Relaxed structures from a DFT study of these cases:
- As in place of one Ir atom in the top plane of the Ir(111) surface
- As in place of one Ir atom 2.2 Å below the Ir(111) surface
- As in place of one Ir atom 4.4 Å below the Ir(111) surface

They can include metastable forms, forms that only their symmetry keeps from distorting, and reference structures, such as a clean host or a free molecule. Many lattices were held, and may come from another functional. Learned potentials proposed many of the starting structures, and made any amorphous part.

A slab (1 As and 53 Ir atoms), relaxed in rev-vdW-DF2 with the first 18 atoms held:
54
Lattice="8.1915 0 0 -4.0958 7.0941 0 0 0 24.6" pbc="T T F"
Ir 1.365 0.788 5.5
Ir 4.096 0.788 5.5
Ir 6.826 0.788 5.5
Ir 0 3.153 5.5
Ir 2.731 3.153 5.5
Ir 5.461 3.153 5.5
Ir -1.365 5.518 5.5
Ir 1.365 5.518 5.5
Ir 4.096 5.518 5.5
Ir 0 0 7.73
Ir 2.731 0 7.73
Ir 5.461 0 7.73
Ir -1.365 2.365 7.73
Ir 1.365 2.365 7.73
Ir 4.096 2.365 7.73
Ir -2.73 4.729 7.73
Ir 0 4.729 7.73
Ir 2.73 4.729 7.73
Ir 0.001 1.575 9.932
Ir 2.73 1.577 9.938
Ir 5.46 1.573 9.933
Ir 1.368 3.941 9.932
Ir 4.093 3.939 9.936
Ir -2.731 6.31 9.935
Ir 0.002 6.307 9.933
Ir 2.73 6.306 9.938
Ir -1.367 3.941 9.968
Ir 1.362 0.786 12.172
Ir 4.099 0.785 12.17
Ir 6.826 0.791 12.167
Ir 0.002 3.152 12.171
Ir 2.73 3.155 12.172
Ir 5.456 3.151 12.17
Ir -1.37 5.522 12.167
Ir 1.362 5.515 12.168
Ir 4.1 5.515 12.172
Ir 0.02 0.009 14.39
Ir 2.734 0.026 14.395
Ir 5.449 0.005 14.394
Ir 4.074 2.345 14.395
Ir -1.358 2.371 14.373
Ir 1.387 2.352 14.383
Ir -2.721 4.718 14.376
Ir -0.007 4.722 14.372
Ir 2.733 4.708 14.39
Ir 5.479 1.569 16.549
Ir -0.003 6.309 16.548
Ir -0.024 1.539 16.579
Ir -1.367 3.936 16.555
Ir 4.115 3.948 16.565
Ir 1.367 4.011 16.575
Ir -2.737 6.262 16.555
Ir 2.737 6.308 16.574
As 2.33 1.878 17.463

A slab (1 As and 53 Ir atoms), relaxed in rev-vdW-DF2 with the first 18 atoms held:
54
Lattice="8.1915 0 0 -4.0958 7.0941 0 0 0 24.6" pbc="T T F"
Ir 1.365 0.788 5.5
Ir 4.096 0.788 5.5
Ir 6.826 0.788 5.5
Ir 0 3.153 5.5
Ir 2.731 3.153 5.5
Ir 5.461 3.153 5.5
Ir -1.365 5.518 5.5
Ir 1.365 5.518 5.5
Ir 4.096 5.518 5.5
Ir 0 0 7.73
Ir 2.731 0 7.73
Ir 5.461 0 7.73
Ir -1.365 2.365 7.73
Ir 1.365 2.365 7.73
Ir 4.096 2.365 7.73
Ir -2.73 4.729 7.73
Ir 0 4.729 7.73
Ir 2.73 4.729 7.73
Ir -0.001 1.576 9.933
Ir 2.731 1.576 9.933
Ir 5.461 1.579 9.937
Ir -1.364 3.94 9.938
Ir 1.365 3.942 9.933
Ir 4.095 3.941 9.938
Ir -2.731 6.307 9.938
Ir -0.002 6.305 9.937
Ir 2.732 6.305 9.937
Ir 4.088 0.793 12.149
Ir 6.833 0.793 12.148
Ir 1.365 5.509 12.148
Ir 1.365 0.786 12.177
Ir 5.461 3.14 12.176
Ir -0.002 3.154 12.176
Ir 2.732 3.155 12.177
Ir -1.354 5.525 12.176
Ir 4.084 5.525 12.176
Ir -0.001 0.005 14.382
Ir 2.729 0.005 14.382
Ir -1.361 2.363 14.382
Ir 1.364 2.365 14.398
Ir 4.091 2.364 14.382
Ir -2.732 4.73 14.407
Ir 0.003 4.728 14.382
Ir 2.725 4.728 14.382
As 5.46 0.001 14.587
Ir -0.051 1.548 16.568
Ir 2.781 1.548 16.568
Ir 5.46 1.638 16.623
Ir -1.332 3.924 16.565
Ir 4.061 3.924 16.566
Ir 1.365 4.001 16.568
Ir -2.732 6.344 16.566
Ir -0.052 6.277 16.623
Ir 2.778 6.279 16.624

A slab (1 As and 53 Ir atoms), relaxed in rev-vdW-DF2 with the first 18 atoms held:
54
Lattice="8.1915 0 0 -4.0958 7.0941 0 0 0 24.6" pbc="T T F"
Ir 1.365 0.788 5.5
Ir 4.096 0.788 5.5
Ir 6.826 0.788 5.5
Ir 0 3.153 5.5
Ir 2.731 3.153 5.5
Ir 5.461 3.153 5.5
Ir -1.365 5.518 5.5
Ir 1.365 5.518 5.5
Ir 4.096 5.518 5.5
Ir 0 0 7.73
Ir 2.731 0 7.73
Ir 5.461 0 7.73
Ir -1.365 2.365 7.73
Ir 1.365 2.365 7.73
Ir 4.096 2.365 7.73
Ir -2.73 4.729 7.73
Ir 0 4.729 7.73
Ir 2.73 4.729 7.73
Ir -0.001 1.575 9.941
Ir 2.731 1.57 9.948
Ir 5.463 1.575 9.941
Ir -1.365 3.929 9.922
Ir 1.36 3.944 9.948
Ir 4.101 3.944 9.948
Ir -2.741 6.312 9.922
Ir 0.011 6.312 9.922
Ir 2.731 6.307 9.941
Ir 1.363 0.797 12.179
Ir 4.1 0.799 12.179
Ir 6.827 0.788 12.18
Ir 0.008 3.144 12.179
Ir 5.455 3.145 12.179
Ir 2.731 3.153 12.175
As -1.365 5.517 12.174
Ir 1.374 5.515 12.179
Ir 4.085 5.515 12.179
Ir 2.731 0.003 14.431
Ir -1.364 2.374 14.389
Ir 1.369 2.366 14.398
Ir 4.093 2.366 14.397
Ir 0.004 4.727 14.433
Ir 2.731 4.725 14.397
Ir 5.458 4.727 14.431
Ir -4.088 7.089 14.389
Ir 1.357 7.089 14.389
Ir 0.002 1.576 16.575
Ir 2.732 1.594 16.597
Ir 5.462 1.576 16.576
Ir -1.365 3.935 16.597
Ir 1.383 3.931 16.597
Ir 4.082 3.932 16.596
Ir -2.734 6.308 16.596
Ir 0.006 6.309 16.597
Ir 2.732 6.305 16.575
